Relaxed surfaces of Ag2SiS2Se (Cmc21)

Miller indices refer to the conventional cell with roughly a = 11.4 Å, b = 7.2 Å, c = 6.4 Å. A slab's termination, or an adsorbate's site, needn't be the most stable one. Unless it was free, the lattice is the bulk crystal's, which may come from another functional.

A (100) slab (8 Ag, 8 S, 4 Se and 4 Si atoms), relaxed in r2SCAN+rVV10:
24
Lattice="6.4914 0 0 0 7.0977 0 0 0 23.8391" pbc="T T F"
S 5.686 2.028 7.193
S 2.44 5.069 7.193
Ag 3.5 2.95 7.845
Ag 0.255 4.147 7.845
Se 2.038 1.008 9.049
Si 6.157 1.14 9.01
Si 2.911 5.958 9.01
Se 5.283 6.089 9.049
S 5.661 2.112 10.803
S 2.415 4.985 10.803
Ag 3.197 2.619 10.906
Ag 6.442 4.478 10.906
Ag 6.442 0.93 12.933
Ag 3.197 6.168 12.933
S 2.415 1.436 13.036
S 5.661 5.661 13.036
Si 2.911 2.409 14.829
Se 5.283 2.541 14.79
Se 2.038 4.557 14.79
Si 6.157 4.689 14.829
Ag 0.255 0.599 15.994
Ag 3.5 6.499 15.994
S 2.44 1.521 16.646
S 5.686 5.577 16.646

A (010) slab (12 Ag, 12 S, 6 Se and 6 Si atoms), relaxed in r2SCAN+rVV10:
36
Lattice="6.4914 0 0 0 11.5344 0 0 0 23.1954" pbc="T T F"
Se 5.105 5.767 7.074
S 5.922 1.738 7.486
S 5.922 9.797 7.486
Ag 3.632 2.183 8.139
Si 3.198 5.767 8.12
Ag 3.632 9.352 8.139
S 2.09 4.056 8.456
S 2.09 7.478 8.456
Si 6.262 0 8.568
Se 2.197 0 8.768
Ag 5.953 3.95 8.825
Ag 5.953 7.584 8.825
Ag 3.325 3.948 10.665
Ag 3.325 7.587 10.665
Se 5.401 0 10.769
Si 3.023 0 10.925
S 5.761 3.975 11.318
S 5.761 7.559 11.318
S 2.516 1.792 11.877
S 2.516 9.742 11.877
Si 6.269 5.767 12.271
Se 2.155 5.767 12.427
Ag 0.079 1.82 12.53
Ag 0.079 9.715 12.53
Ag 2.707 1.817 14.37
Se 5.442 5.767 14.427
Ag 2.707 9.717 14.37
Si 3.017 5.767 14.627
S 5.335 1.711 14.74
S 5.335 9.823 14.74
Si 6.444 0 15.075
Ag 0.386 3.584 15.056
Ag 0.386 7.95 15.056
S 2.676 4.029 15.709
S 2.676 7.505 15.709
Se 1.86 0 16.122

A (310) slab (16 Ag, 16 S, 8 Se and 8 Si atoms), relaxed in r2SCAN+rVV10 with the first 24 atoms held:
48
Lattice="6.4914 0 0 0 12.1082 0 0 0 29.0431" pbc="T T F"
Ag 3.246 2.434 11.506
Se 5.328 10.475 11.621
S 5.705 1.958 11.701
Ag 3.246 6.553 11.658
Si 2.955 10.351 11.688
S 5.705 6.129 11.949
S 2.459 10.353 13.713
S 2.459 2.415 13.961
Se 2.083 6.006 14.042
Si 6.201 6.131 13.974
Ag 0.001 9.929 14.005
Ag 0.001 1.939 14.157
Ag 3.246 8.302 14.886
Ag 3.246 0.312 15.038
Se 5.328 4.234 15.002
Si 2.955 4.11 15.069
S 5.705 7.826 15.082
S 5.705 11.996 15.33
S 2.459 4.112 17.094
S 2.459 8.282 17.342
Ag 0.001 3.688 17.385
Se 2.083 11.874 17.422
Si 6.201 11.998 17.355
Ag 0.001 7.807 17.537
S 2.239 2.872 7.22
Ag 6.344 2.569 8.112
Se 5.207 4.921 8.149
S 5.765 0.167 8.548
Ag 3.611 1.334 8.582
Si 3.274 3.995 8.611
S 2.327 4.499 10.386
Ag 6.271 4.107 10.504
S 2.566 8.694 10.492
Se 2.083 0.126 10.635
Si 6.202 0.25 10.585
Ag 0.363 8.231 11.418
Ag 3.609 2.01 17.625
Se 5.329 10.115 18.409
Ag 3.026 6.134 18.539
Si 2.957 9.991 18.458
S 5.812 1.547 18.551
S 5.573 5.742 18.657
Si 0.029 6.246 20.432
Ag 0.365 8.907 20.461
S 2.519 10.074 20.495
Se 1.962 5.32 20.894
Ag 3.098 7.672 20.931
S 5.485 7.368 21.823
